Relaxed structures from a DFT study of interstitial H in amorphous In-Zn oxide (In:Zn = 1:1)

They can include metastable forms and reference structures, such as a clean host or a free molecule. Learned potentials proposed many of the starting structures, and made any amorphous part.

A periodic cell (HIn36O90Zn36, charge +1), relaxed in HSE06:
163
Lattice="12.8171 0 0 0 12.8171 0 0 0 12.8171" pbc="T T T"
O 6.665 0.503 0.072
O 12.809 1.111 0.113
Zn 6.861 7.317 0.124
In 1.929 2.143 0.217
O 1.289 5.987 0.198
O 11.211 6.1 0.261
O 9.611 3.39 0.44
O 12.697 8.913 0.357
O 4.503 10.426 0.511
O 4.013 2.544 0.6
In 7.95 2.056 0.811
O 7.372 9.101 0.824
Zn 11.352 10.121 0.889
O 1.06 11.339 0.945
In 5.441 4.367 1.004
In 6.367 11.381 1
Zn 12.816 7.093 1.066
In 3.103 11.9 1.218
Zn 9.58 12.262 1.218
O 6.857 5.829 1.258
O 2.731 7.936 1.336
Zn 2.505 4.936 1.398
In 9.85 5.062 1.604
Zn 1.332 9.433 1.593
O 1.158 3.567 1.688
O 11.316 11.864 1.919
O 2.311 0.863 2.097
In 4.208 9 2.115
O 8.142 11.346 2.147
In 0.29 0.166 2.156
O 6.341 2.729 2.158
O 4.954 12.465 2.296
O 9.188 6.957 2.442
In 4.419 1.715 2.46
O 4.048 4.797 2.579
In 8.386 9.158 2.592
O 10.519 9.353 2.619
O 8.742 1.404 2.807
O 2.714 10.315 2.781
O 0.2 7.786 2.906
Zn 7.46 6.032 3.071
O 11.336 5.034 3.186
O 5.795 9.649 3.161
O 8.548 4.399 3.33
In 11.046 7.417 3.4
O 12.24 1.61 3.495
In 0.158 3.651 3.453
Zn 7.51 2.757 3.728
Zn 8.182 12.563 3.703
In 11.287 10.929 3.812
Zn 10.345 1.513 3.982
Zn 5.151 11.408 3.969
Zn 1.637 7.484 4.148
O 0.399 11.755 4.082
O 4.158 2.067 4.387
In 4.071 5.586 4.432
O 6.214 6.444 4.485
O 3.692 7.704 4.531
O 1.891 5.572 4.63
Zn 5.827 8.342 4.621
O 8.146 8.922 4.619
Zn 2.041 10.696 4.569
O 9.99 12.405 4.594
In 9.882 4.88 4.891
O 6.79 12.05 4.877
Zn 0.132 0.566 5.179
Zn 3.405 0.6 5.289
O 10.443 6.841 5.262
O 3.728 11.54 5.3
O 10.139 2.862 5.444
O 6.978 2.119 5.534
O 0.063 3.588 5.502
O 1.417 9.031 5.543
O 11.133 9.881 5.567
Zn 7.357 10.395 5.699
O 1.733 1.089 5.949
Zn 5.135 2.729 5.88
O 4.868 4.62 6.202
O 5.694 9.461 6.193
In 9.482 8.46 6.266
O 8.305 4.821 6.354
In 1.141 5.015 6.522
In 6.673 6.005 6.526
Zn 6.971 0.275 6.556
In 3.21 8.192 6.571
In 10.243 11.953 6.669
O 11.808 0.55 6.795
In 8.45 2.823 6.846
In 12.63 9.397 6.913
In 11.719 2.695 7.007
O 8.798 10.458 7.009
Zn 4.665 11.063 7.052
O 4.309 1.521 7.248
O 8.825 0.639 7.271
O 4.987 6.952 7.422
O 7.854 7.603 7.409
O 2.269 6.528 7.465
O 11.02 8.212 7.733
In 2.257 1.678 7.799
O 3.438 9.782 7.813
O 12.303 4.874 7.9
Zn 5.996 8.626 7.87
O 6.244 11.841 7.852
O 2.26 3.828 7.989
In 3.949 5.155 8.12
O 11.602 11.037 8.171
O 10.078 2.979 8.291
O 0.254 2.059 8.591
O 0.854 8.775 8.572
O 7.267 2.467 8.698
Zn 7.824 10.981 8.681
Zn 5.357 1.863 8.795
In 11.817 6.743 8.942
O 1.977 12.718 8.964
In 12.611 12.752 8.992
In 9.118 1.372 9.282
Zn 10.754 9.607 9.259
Zn 1.895 7.181 9.408
In 2.136 10.266 9.395
O 4.829 3.725 9.538
In 8.234 7.385 9.489
In 0.686 3.855 9.595
O 6.838 5.818 9.633
O 6.168 8.631 9.739
O 8.846 9.541 9.7
Zn 10.299 4.231 9.759
O 9.988 6.107 9.787
O 3.535 6.141 10.024
O 8.375 12.417 10.037
O 0.504 5.929 10.173
Zn 5.326 6.894 10.225
O 11.01 0.687 10.268
In 6.877 3.89 10.258
O 3.784 10.943 10.374
Zn 3.382 12.808 10.439
O 5.139 0.882 10.457
O 11.464 8.293 10.551
O 0.419 11.084 10.55
O 8.908 3.188 10.751
O 2.135 8.506 10.944
O 11.796 3.71 11.035
Zn 3.558 4.262 10.982
Zn 6.689 12.632 10.952
O 1.933 3.251 11.192
Zn 0.252 9.115 11.266
In 5.009 9.683 11.297
Zn 9.932 12.215 11.256
Zn 10.357 7.045 11.627
O 8.44 7.511 11.649
H 9.058 3.389 11.716
O 6.71 10.841 11.705
In 8.383 9.599 11.777
Zn 12.709 5.174 11.992
Zn 0.835 12.207 12.03
O 5.078 7.743 12.071
O 2.637 0.256 12.203
Zn 5.24 1.753 12.186
In 11.127 2.068 12.154
O 6.538 3.296 12.227
In 3.002 7.079 12.248
O 9.966 10.739 12.46
O 9.538 0.801 12.686
O 3.888 5.186 12.654

A periodic cell (HIn36O90Zn36, charge -1), relaxed in r2SCAN:
163
Lattice="12.8171 0 0 0 12.8171 0 0 0 12.8171" pbc="T T T"
O 6.706 0.533 0.07
O 12.814 1.176 0.115
Zn 6.798 7.384 0.137
O 1.257 6.017 0.183
O 11.229 6.168 0.249
In 1.958 2.117 0.379
O 12.701 8.974 0.365
In 8.034 2.214 0.509
O 4.475 10.415 0.51
O 4.055 2.548 0.61
O 9.822 3.362 0.646
O 7.356 9.157 0.841
Zn 11.337 10.218 0.873
In 5.458 4.408 1
O 1.056 11.398 0.954
In 6.394 11.357 1.016
Zn 12.796 7.154 1.083
In 3.119 11.9 1.206
O 6.802 5.931 1.311
O 2.687 7.94 1.336
Zn 2.495 5.014 1.386
Zn 9.56 12.58 1.501
Zn 1.302 9.476 1.633
O 1.19 3.611 1.68
In 10.001 5.123 1.672
O 11.316 11.936 1.966
O 2.354 0.857 2.138
O 6.46 2.756 2.057
In 0.302 0.202 2.213
In 4.175 8.96 2.18
O 8.151 11.396 2.218
O 4.985 12.453 2.31
In 4.561 1.712 2.467
O 4.039 4.783 2.534
O 9.25 7.041 2.495
In 8.433 9.224 2.59
O 10.545 9.427 2.571
O 8.904 1.303 2.789
O 2.699 10.337 2.81
O 0.229 7.856 2.908
Zn 7.562 6.076 3.075
O 5.784 9.691 3.149
O 11.466 5.115 3.239
O 8.67 4.457 3.303
Zn 7.712 2.783 3.548
In 0.286 3.74 3.515
O 12.367 1.643 3.596
In 11.089 7.596 3.575
Zn 8.117 12.62 3.823
In 11.317 10.942 3.857
Zn 10.462 1.476 4.02
Zn 5.119 11.408 4.004
Zn 1.657 7.434 4.101
O 0.422 11.798 4.189
O 4.136 2.151 4.354
In 4.1 5.529 4.402
O 3.645 7.629 4.381
O 1.853 5.451 4.527
O 6.245 6.409 4.461
Zn 6.082 8.331 4.535
O 8.09 8.951 4.633
Zn 2.043 10.711 4.617
O 9.98 12.358 4.64
In 10.002 4.822 4.924
O 6.723 12.06 4.954
Zn 0.331 0.587 5.345
O 7.141 2.171 5.276
O 10.415 6.784 5.328
O 11.255 9.445 5.29
O 3.694 11.595 5.35
Zn 3.508 0.716 5.456
O 10.165 2.794 5.455
O 12.773 3.654 5.54
O 1.487 9.021 5.546
Zn 5.35 2.749 5.709
Zn 7.231 10.423 5.868
O 1.86 1.348 6.13
O 5.549 9.331 6.099
O 4.897 4.573 6.166
In 9.455 8.421 6.28
O 8.36 4.818 6.362
In 1.193 4.96 6.521
In 6.704 5.974 6.522
In 3.322 8.174 6.458
Zn 6.696 0.288 6.689
In 10.102 12.05 6.718
O 11.764 0.546 6.787
In 8.437 2.786 6.798
In 12.625 9.375 6.884
O 4.944 1.239 6.973
O 8.829 10.399 6.973
Zn 4.558 10.989 7.048
In 11.736 2.672 7.073
O 8.637 0.618 7.297
O 2.294 6.543 7.38
O 5.013 6.898 7.412
O 7.806 7.616 7.412
O 10.986 8.173 7.753
O 6.281 11.471 7.778
O 12.309 4.872 7.907
Zn 5.88 8.663 7.884
O 3.571 9.576 7.939
O 2.272 3.828 8.022
In 2.297 1.282 8.145
In 3.945 5.143 8.088
O 11.428 10.934 8.064
O 1.466 12.003 8.134
O 10.063 2.967 8.291
O 7.208 2.511 8.593
O 0.787 8.73 8.585
Zn 5.253 1.927 8.742
O 0.269 1.969 8.689
Zn 7.838 10.846 8.723
In 12.456 12.615 8.935
In 11.813 6.715 8.962
In 9.048 1.367 9.322
Zn 1.925 7.241 9.339
Zn 10.738 9.55 9.263
In 2.07 10.326 9.28
O 4.859 3.739 9.514
In 0.661 3.884 9.5
In 8.227 7.347 9.484
O 6.827 5.803 9.656
O 6.131 8.659 9.744
O 8.839 9.448 9.697
O 9.976 6.047 9.839
Zn 10.166 4.138 9.883
O 3.535 6.182 10.01
O 8.415 12.306 10.016
O 10.985 0.646 10.246
In 7.011 3.842 10.223
O 0.579 5.941 10.168
Zn 5.335 6.917 10.233
O 3.699 11.102 10.313
Zn 3.481 0.181 10.36
O 5.317 0.944 10.447
H 2.367 2.349 10.645
O 11.475 8.266 10.572
O 0.342 11.129 10.596
O 8.916 2.904 10.812
O 2.146 8.582 10.918
O 11.856 3.751 11.004
Zn 3.724 4.356 10.955
Zn 6.785 12.634 10.979
O 2.082 3.156 11.127
In 4.899 9.757 11.237
Zn 0.244 9.179 11.269
Zn 9.98 12.189 11.302
Zn 10.308 7.081 11.643
O 8.39 7.496 11.674
O 6.663 10.839 11.695
In 8.355 9.605 11.773
Zn 12.657 5.267 11.947
Zn 0.806 12.287 12.027
In 11.059 2.144 12.125
O 5.041 7.795 12.06
O 2.651 0.32 12.156
Zn 5.266 1.758 12.189
O 6.505 3.38 12.194
In 2.965 7.132 12.216
O 10.013 10.651 12.374
O 3.86 5.212 12.643
O 9.562 0.765 12.69

A periodic cell (HIn36O90Zn36, charge -1), relaxed in HSE06:
163
Lattice="12.8171 0 0 0 12.8171 0 0 0 12.8171" pbc="T T T"
O 6.739 0.584 0.003
O 0.025 1.172 0.14
Zn 6.806 7.413 0.13
O 1.256 6.027 0.194
In 8.048 2.309 0.28
O 11.231 6.159 0.25
In 1.971 2.109 0.415
O 12.68 8.993 0.388
O 4.517 10.486 0.489
O 4.054 2.548 0.625
O 9.836 3.389 0.607
O 7.378 9.187 0.834
Zn 11.3 10.236 0.884
In 5.449 4.434 0.995
O 1.086 11.406 0.962
In 6.434 11.442 0.973
Zn 12.787 7.166 1.087
In 3.138 11.933 1.215
O 6.751 5.975 1.315
O 2.708 7.982 1.318
Zn 2.49 5.001 1.39
Zn 1.327 9.494 1.6
Zn 9.582 12.69 1.566
O 1.197 3.597 1.711
In 10.048 5.108 1.698
O 6.501 2.77 1.969
O 11.325 11.946 1.981
In 4.211 9.026 2.079
In 0.323 0.179 2.239
O 2.356 0.85 2.151
O 8.147 11.442 2.207
O 5.024 12.48 2.287
In 4.63 1.731 2.453
O 4.044 4.799 2.539
O 9.287 7.035 2.477
In 8.405 9.276 2.597
O 10.51 9.464 2.591
O 2.736 10.351 2.789
O 8.976 1.301 2.881
O 0.193 7.81 2.929
Zn 7.571 6.099 3.049
O 5.78 9.663 3.142
O 8.669 4.479 3.28
O 11.459 5.011 3.281
Zn 7.747 2.777 3.465
In 0.291 3.698 3.549
O 12.39 1.612 3.611
In 11.055 7.649 3.589
In 11.329 10.946 3.871
Zn 8.147 12.628 3.863
Zn 5.151 11.408 3.979
Zn 10.503 1.475 4.107
Zn 1.638 7.422 4.123
O 0.429 11.782 4.199
O 4.183 2.135 4.327
In 4.082 5.524 4.409
O 1.838 5.436 4.548
O 6.248 6.405 4.452
O 3.63 7.597 4.461
Zn 6.011 8.314 4.537
O 8.093 8.933 4.617
Zn 2.071 10.705 4.604
O 10.007 12.331 4.68
In 9.952 4.836 4.915
O 6.743 12.046 4.965
O 7.184 2.216 5.226
O 10.385 6.786 5.308
O 11.258 9.429 5.284
O 3.727 11.589 5.323
Zn 0.345 0.584 5.372
Zn 3.562 0.721 5.466
O 10.192 2.839 5.5
O 1.472 9.027 5.548
O 0.069 3.521 5.579
Zn 5.393 2.757 5.679
Zn 7.253 10.391 5.841
O 5.584 9.331 6.11
O 1.904 1.267 6.161
O 4.882 4.573 6.155
In 9.445 8.408 6.285
O 8.335 4.819 6.365
In 1.195 4.927 6.529
In 6.688 5.983 6.498
In 3.265 8.154 6.491
Zn 6.707 0.256 6.714
In 10.105 12.044 6.743
O 11.753 0.552 6.803
In 8.432 2.789 6.788
O 4.995 1.25 6.944
In 12.614 9.361 6.881
O 8.838 10.389 6.966
Zn 4.579 10.963 7.013
In 11.724 2.676 7.104
O 8.647 0.624 7.294
O 2.266 6.526 7.391
O 5.006 6.878 7.417
O 7.812 7.593 7.419
O 10.994 8.14 7.74
O 6.272 11.466 7.814
O 12.295 4.853 7.886
Zn 5.843 8.644 7.892
O 3.577 9.568 7.928
O 2.259 3.846 8.046
In 3.926 5.145 8.08
O 11.416 10.92 8.067
In 2.264 1.231 8.17
O 1.424 11.975 8.158
O 10.044 2.97 8.323
O 7.202 2.516 8.569
O 0.801 8.746 8.56
Zn 5.221 1.928 8.723
O 0.258 1.961 8.7
Zn 7.848 10.836 8.713
In 11.762 6.663 8.953
In 12.434 12.594 8.954
In 9.039 1.376 9.316
Zn 10.734 9.513 9.254
In 2.063 10.311 9.276
Zn 1.88 7.222 9.353
O 4.835 3.749 9.488
In 0.65 3.865 9.496
In 8.207 7.345 9.49
O 6.811 5.824 9.698
O 8.833 9.432 9.691
O 9.943 6.02 9.849
O 6.118 8.663 9.751
Zn 10.137 4.105 9.947
O 3.521 6.182 10.008
O 8.418 12.323 10.001
O 0.533 5.908 10.15
O 10.979 0.657 10.247
In 6.952 3.855 10.164
Zn 5.306 6.933 10.244
O 3.667 11.069 10.34
Zn 3.474 0.159 10.362
O 5.295 0.952 10.433
O 11.474 8.226 10.555
O 0.338 11.127 10.613
H 2.347 2.346 10.655
O 8.812 2.885 10.833
Zn 3.691 4.365 10.944
O 2.1 8.544 10.923
Zn 6.765 12.643 10.924
O 11.847 3.729 11.02
O 2.07 3.149 11.138
In 4.926 9.777 11.232
Zn 0.216 9.177 11.281
Zn 9.956 12.218 11.316
Zn 10.296 7.067 11.646
O 8.389 7.519 11.669
O 6.684 10.857 11.681
In 8.367 9.615 11.764
Zn 12.656 5.272 11.948
Zn 0.843 12.277 12.036
O 6.438 3.439 12.137
O 5.02 7.834 12.074
O 2.674 0.331 12.175
Zn 5.252 1.777 12.173
In 11.128 2.125 12.168
In 2.955 7.135 12.221
O 10.039 10.634 12.316
O 3.849 5.222 12.639
O 9.593 0.797 12.703

A periodic cell (HIn36O90Zn36, charge -1), relaxed in r2SCAN:
163
Lattice="12.8171 0 0 0 12.8171 0 0 0 12.8171" pbc="T T T"
O 6.592 0.565 0.029
In 1.941 2.227 0.235
O 1.26 5.965 0.231
Zn 6.894 7.304 0.172
In 7.974 2.258 0.295
O 11.201 6.129 0.256
O 12.81 1.307 0.353
O 12.684 8.946 0.383
O 9.773 3.334 0.621
O 4.515 10.361 0.608
O 4.025 2.565 0.706
O 7.394 9.101 0.848
Zn 11.346 10.231 0.877
O 1.056 11.414 0.896
In 5.473 4.431 0.98
In 6.419 11.357 1.028
Zn 12.792 7.116 1.063
O 7.03 5.772 1.255
O 2.707 7.926 1.328
In 3.134 11.873 1.29
Zn 2.546 5.005 1.445
In 9.863 5.089 1.637
Zn 1.316 9.457 1.579
Zn 9.559 12.663 1.557
O 1.332 3.561 1.804
O 6.57 2.805 2.021
O 11.292 11.919 1.963
In 0.292 0.209 2.203
O 8.187 11.36 2.199
In 4.173 8.9 2.268
O 5.054 12.417 2.34
In 4.815 1.674 2.404
O 2.385 0.655 2.505
O 4.158 5.07 2.512
O 9.189 7.015 2.491
In 8.451 9.187 2.606
O 10.582 9.361 2.621
O 2.661 10.277 2.801
O 8.859 1.275 2.874
O 0.246 7.811 2.905
O 11.42 5.145 3.147
Zn 7.524 6.007 3.132
O 5.79 9.655 3.206
O 8.676 4.426 3.409
In 11.089 7.416 3.425
In 0.243 3.736 3.511
O 12.273 1.676 3.562
Zn 7.707 2.738 3.63
Zn 8.161 12.529 3.836
In 11.287 10.918 3.854
Zn 10.402 1.465 4.072
Zn 1.666 7.38 4.075
Zn 5.116 11.374 4.05
O 4.186 2.205 4.223
O 0.382 11.77 4.151
O 3.612 7.648 4.44
Zn 2.94 0.74 4.481
In 4.134 5.543 4.466
O 6.261 6.452 4.516
O 1.881 5.406 4.562
Zn 6.114 8.364 4.649
Zn 2 10.685 4.585
O 8.156 8.981 4.659
O 9.99 12.352 4.682
O 6.736 12.039 4.948
In 10.094 4.831 4.975
Zn 0.088 0.582 5.225
O 3.586 11.741 5.228
O 10.524 6.85 5.313
O 7.004 2.098 5.428
O 10.087 2.772 5.491
O 12.464 3.918 5.494
O 1.424 9.034 5.547
O 11.154 9.838 5.606
O 1.667 1.499 5.68
Zn 5.127 2.61 5.815
Zn 7.334 10.434 5.859
O 5.622 9.5 6.131
O 4.937 4.558 6.199
In 9.52 8.456 6.303
O 8.386 4.857 6.369
In 1.108 4.985 6.522
In 3.2 8.199 6.506
Zn 6.926 0.319 6.605
In 6.725 6.022 6.602
O 11.809 0.56 6.8
In 8.408 2.837 6.831
In 10.258 11.964 6.774
Zn 4.551 11.258 6.933
In 12.646 9.39 6.968
In 11.67 2.689 7.084
O 8.824 10.448 7.076
O 4.366 1.45 7.204
O 8.787 0.622 7.304
O 2.263 6.505 7.397
O 4.96 6.985 7.366
O 7.877 7.642 7.384
In 2.303 1.587 7.617
O 11.046 8.194 7.811
O 3.614 9.75 7.829
O 6.213 11.777 7.818
O 2.282 3.785 7.913
Zn 5.656 8.821 7.931
O 12.327 4.817 7.98
In 3.954 5.142 8.065
O 10.023 3.014 8.338
O 11.637 11.048 8.266
O 0.33 2.015 8.522
O 0.99 8.755 8.528
O 7.171 2.46 8.576
Zn 7.795 10.953 8.721
Zn 5.28 1.893 8.785
O 2.1 12.606 8.812
In 11.77 6.641 8.994
In 12.68 12.748 9.23
In 9.033 1.371 9.328
Zn 10.784 9.604 9.343
Zn 1.901 7.162 9.384
In 8.202 7.413 9.45
In 2.224 10.253 9.386
O 4.829 3.738 9.5
O 6.811 5.811 9.479
In 0.71 3.793 9.593
O 6.123 8.645 9.74
O 8.85 9.512 9.702
O 9.925 6.032 9.842
Zn 10.118 4.12 9.974
O 3.547 6.139 9.979
O 8.29 12.365 10.063
In 6.935 3.877 10.166
O 0.556 5.907 10.191
Zn 5.335 6.88 10.207
O 10.898 0.699 10.286
Zn 3.298 0.005 10.446
O 5.067 0.889 10.426
O 3.818 10.972 10.457
O 11.499 8.223 10.571
O 0.553 10.935 10.585
H 0.593 0.687 10.841
O 8.768 2.917 10.834
Zn 3.606 4.27 10.941
O 2.186 8.476 10.947
Zn 6.592 12.608 10.946
O 11.804 3.712 11.031
O 1.992 3.25 11.186
Zn 0.28 9.101 11.292
Zn 9.875 12.211 11.309
In 4.982 9.646 11.397
Zn 10.309 7.037 11.633
O 8.393 7.49 11.633
O 6.697 10.83 11.743
In 8.395 9.596 11.787
Zn 12.689 5.192 11.977
Zn 0.887 12.313 11.992
Zn 5.089 1.754 12.147
O 6.362 3.369 12.115
O 5.123 7.664 12.089
In 11.097 2.095 12.189
In 2.996 7.054 12.247
O 2.785 0.331 12.343
O 10.089 10.626 12.298
O 3.867 5.166 12.633
O 9.521 0.765 12.712

A periodic cell (HIn36O90Zn36, charge -1), relaxed in HSE06:
163
Lattice="12.8171 0 0 0 12.8171 0 0 0 12.8171" pbc="T T T"
Zn 6.917 7.333 0.139
In 1.91 2.238 0.232
O 1.275 5.986 0.214
In 7.984 2.306 0.257
O 11.217 6.114 0.263
O 12.797 1.343 0.396
O 12.685 8.953 0.4
O 4.583 10.501 0.526
O 9.769 3.361 0.612
O 3.993 2.567 0.693
O 7.418 9.126 0.83
Zn 11.312 10.219 0.876
O 1.081 11.421 0.886
In 5.456 4.454 1.012
In 6.471 11.501 0.959
Zn 12.802 7.117 1.067
O 6.938 5.847 1.273
O 2.751 7.967 1.283
In 3.143 11.933 1.275
Zn 2.534 5.01 1.46
Zn 1.35 9.476 1.543
Zn 9.585 12.727 1.595
In 9.882 5.084 1.66
O 1.303 3.575 1.809
O 6.532 2.801 2.001
In 4.271 9.014 2.003
O 11.288 11.908 1.951
In 0.292 0.179 2.194
O 8.178 11.396 2.171
O 5.08 12.472 2.305
In 4.757 1.723 2.409
O 2.382 0.657 2.512
O 9.213 6.984 2.478
O 4.128 5.028 2.568
In 8.414 9.206 2.606
O 10.562 9.362 2.61
O 2.733 10.286 2.73
O 8.862 1.303 2.909
O 0.224 7.756 2.919
Zn 7.472 6.075 3.123
O 11.373 5.062 3.223
O 5.772 9.58 3.203
O 8.582 4.453 3.373
In 11.066 7.435 3.433
O 12.242 1.615 3.539
In 0.167 3.65 3.486
Zn 7.657 2.74 3.613
In 11.27 10.912 3.84
Zn 8.167 12.537 3.832
Zn 5.171 11.367 3.979
Zn 10.387 1.482 4.133
Zn 1.646 7.428 4.149
O 0.377 11.724 4.097
O 4.184 2.168 4.249
Zn 3.003 0.66 4.499
In 4.078 5.544 4.511
O 6.209 6.487 4.524
Zn 2.033 10.676 4.517
O 1.881 5.493 4.621
O 8.306 8.987 4.624
O 3.614 7.648 4.7
Zn 5.584 8.323 4.694
O 9.99 12.348 4.67
In 9.913 4.896 4.943
O 6.764 12.001 4.945
Zn 0.077 0.543 5.205
O 3.656 11.652 5.178
O 10.517 6.841 5.308
O 7.008 2.095 5.434
O 10.117 2.88 5.491
O 12.796 3.584 5.52
O 1.371 9.063 5.511
O 11.155 9.869 5.61
Zn 7.401 10.329 5.727
O 1.73 1.17 5.769
Zn 5.127 2.619 5.831
O 4.891 4.563 6.212
O 5.715 9.51 6.18
In 9.545 8.462 6.305
O 8.289 4.843 6.351
In 1.156 4.911 6.525
Zn 6.95 0.279 6.598
In 6.697 6.086 6.571
O 11.752 0.58 6.745
In 2.96 8.211 6.693
In 8.404 2.837 6.829
In 10.249 11.967 6.759
Zn 4.636 11.208 6.879
In 12.631 9.453 6.966
In 11.67 2.685 7.076
O 8.829 10.461 7.058
O 4.356 1.491 7.236
O 8.798 0.647 7.288
O 7.957 7.588 7.398
O 2.253 6.419 7.485
O 4.988 6.937 7.484
In 2.304 1.55 7.648
O 11.105 8.191 7.79
O 12.316 4.796 7.9
O 3.679 9.749 7.86
O 6.202 11.827 7.872
O 2.289 3.74 7.969
Zn 5.59 8.801 7.956
In 3.962 5.113 8.103
O 10.021 3.023 8.328
O 1.174 8.773 8.337
O 11.653 11.059 8.263
O 0.314 1.981 8.528
O 7.185 2.487 8.588
Zn 7.804 10.961 8.683
Zn 5.298 1.911 8.793
In 11.729 6.582 8.938
O 2.087 12.599 8.869
In 9.05 1.387 9.312
Zn 10.783 9.588 9.334
In 12.679 12.744 9.264
Zn 1.859 7.111 9.423
In 2.242 10.255 9.397
O 4.838 3.754 9.54
In 8.202 7.417 9.462
In 0.695 3.755 9.582
O 6.843 5.833 9.636
O 8.857 9.509 9.69
O 9.926 6.016 9.837
O 6.144 8.649 9.754
Zn 10.115 4.101 9.991
O 3.541 6.137 10.035
O 8.314 12.389 10.029
O 0.499 5.859 10.144
In 6.935 3.883 10.184
Zn 5.327 6.891 10.221
O 10.896 0.719 10.287
O 5.065 0.91 10.437
Zn 3.323 0 10.461
O 11.528 8.19 10.525
O 3.8 10.954 10.498
O 0.557 10.899 10.56
O 8.752 2.91 10.838
H 0.531 0.685 10.888
O 2.128 8.442 10.914
Zn 6.611 12.643 10.878
O 11.803 3.693 11.034
Zn 3.59 4.279 10.976
O 1.958 3.283 11.208
Zn 0.26 9.088 11.31
Zn 9.854 12.247 11.319
In 5.068 9.689 11.353
Zn 10.341 7.023 11.619
O 8.438 7.52 11.637
O 6.76 10.872 11.716
In 8.429 9.611 11.777
Zn 12.704 5.185 11.971
Zn 0.906 12.272 11.973
O 6.363 3.409 12.136
O 5.103 7.744 12.116
Zn 5.109 1.79 12.153
In 11.111 2.093 12.201
In 3.001 7.059 12.223
O 10.132 10.622 12.234
O 2.764 0.352 12.339
O 9.531 0.793 12.73
O 3.873 5.189 12.665
O 6.636 0.617 12.785

A periodic cell (HIn36O90Zn36, charge -1), relaxed in r2SCAN:
163
Lattice="12.8171 0 0 0 12.8171 0 0 0 12.8171" pbc="T T T"
O 0.142 0.957 0.066
In 1.978 2.1 0.203
O 1.229 6.011 0.239
Zn 6.843 7.382 0.158
In 7.978 2.455 0.314
O 11.164 6.071 0.268
O 12.65 8.943 0.36
O 4.015 2.551 0.581
O 4.574 10.387 0.554
O 7.367 9.204 0.771
Zn 11.309 10.2 0.878
In 6.436 11.481 0.941
In 5.372 4.448 1.04
O 1.111 11.276 0.978
Zn 12.728 7.125 1.056
O 11.146 2.993 1.346
In 3.172 11.852 1.256
Zn 2.439 4.937 1.437
O 2.735 7.94 1.357
In 9.744 4.819 1.484
O 6.382 6.183 1.509
Zn 9.567 12.678 1.493
O 1.181 3.506 1.646
Zn 1.33 9.395 1.628
H 10.53 2.359 1.75
O 11.297 11.92 1.927
O 2.368 0.821 2.13
O 6.368 2.782 2.063
In 0.347 0.115 2.175
In 4.261 8.917 2.217
O 8.174 11.438 2.153
O 5.042 12.494 2.284
In 4.466 1.753 2.448
O 9.062 7.046 2.398
O 3.964 4.686 2.629
In 8.349 9.207 2.579
O 10.505 9.376 2.597
O 8.914 1.37 2.848
O 2.783 10.303 2.819
O 0.188 7.849 2.889
Zn 7.475 6.067 3.081
In 12.694 3.55 3.225
O 11.236 5.139 3.151
O 5.893 9.663 3.173
In 10.975 7.377 3.292
O 8.495 4.422 3.41
O 12.25 1.485 3.573
Zn 7.561 2.714 3.59
In 11.289 10.906 3.814
Zn 8.149 12.599 3.767
Zn 5.172 11.399 3.947
Zn 1.655 7.523 4.084
O 0.422 11.7 4.103
Zn 10.378 1.428 4.172
O 4.211 2.058 4.391
In 4.159 5.644 4.409
O 3.76 7.798 4.402
O 6.253 6.45 4.572
Zn 5.999 8.364 4.648
O 8.144 8.985 4.645
Zn 2.076 10.688 4.586
O 2.014 5.699 4.663
O 9.963 12.34 4.653
In 9.885 4.921 4.912
O 6.758 12.088 4.922
Zn 0.159 0.517 5.217
O 10.458 6.896 5.237
Zn 3.453 0.6 5.284
O 3.758 11.535 5.298
O 12.81 3.658 5.361
O 7.038 2.11 5.469
O 10.161 2.876 5.47
O 1.437 9.018 5.527
O 11.136 9.907 5.612
Zn 7.37 10.457 5.74
Zn 5.214 2.742 5.848
O 1.763 1.055 5.951
O 4.917 4.614 6.225
O 5.702 9.498 6.198
In 9.489 8.475 6.266
O 8.38 4.861 6.449
In 1.138 5.025 6.425
In 3.247 8.187 6.509
Zn 6.966 0.321 6.604
In 6.69 5.982 6.626
In 10.26 11.938 6.729
O 11.816 0.565 6.812
In 8.475 2.83 6.84
In 12.642 9.354 6.917
In 11.742 2.754 7.008
O 8.791 10.46 7.053
Zn 4.671 11.089 7.066
O 4.327 1.495 7.185
O 8.836 0.643 7.298
O 4.953 7.005 7.4
O 7.843 7.646 7.402
O 2.249 6.546 7.456
In 2.279 1.675 7.801
O 11.004 8.189 7.764
O 3.415 9.803 7.767
O 2.246 3.827 7.923
O 12.33 4.866 7.851
Zn 5.994 8.671 7.87
O 6.243 11.864 7.892
In 3.922 5.168 8.095
O 11.611 11.02 8.215
O 10.096 3.016 8.34
O 0.269 2.059 8.592
O 7.212 2.473 8.587
O 0.836 8.76 8.598
Zn 5.322 1.895 8.746
Zn 7.822 10.982 8.714
In 11.75 6.665 8.954
O 1.997 12.707 8.971
In 12.622 12.748 9.025
In 9.111 1.413 9.336
Zn 10.77 9.598 9.298
O 6.79 5.822 9.437
Zn 1.871 7.175 9.386
In 2.149 10.242 9.392
O 4.805 3.732 9.492
In 8.217 7.394 9.482
In 0.695 3.867 9.578
O 6.173 8.632 9.732
O 8.848 9.519 9.685
O 9.924 6.038 9.838
Zn 10.121 4.136 9.981
O 3.513 6.136 10.017
O 8.415 12.405 10.046
In 6.918 3.903 10.154
O 0.494 5.923 10.18
Zn 5.305 6.896 10.183
O 11.061 0.684 10.316
O 3.824 10.93 10.339
O 5.125 0.914 10.403
Zn 3.404 12.793 10.42
O 11.426 8.235 10.568
O 0.45 11.04 10.555
O 8.778 2.967 10.86
O 2.103 8.5 10.948
Zn 6.689 12.681 10.87
O 11.794 3.728 11.047
Zn 3.586 4.246 10.981
O 1.967 3.189 11.138
Zn 0.212 9.089 11.273
In 5.024 9.685 11.337
Zn 9.918 12.298 11.363
O 6.714 10.905 11.65
Zn 10.287 7.018 11.667
O 8.37 7.496 11.657
In 8.401 9.632 11.758
Zn 12.68 5.187 12.012
O 5.063 7.711 12.023
Zn 0.931 12.111 12.037
Zn 5.201 1.791 12.133
In 11.341 2.019 12.146
O 6.325 3.509 12.116
O 2.742 0.187 12.221
In 2.972 7.083 12.258
O 10.035 10.717 12.353
O 9.616 0.971 12.744
O 3.779 5.176 12.671
O 6.735 0.652 12.756
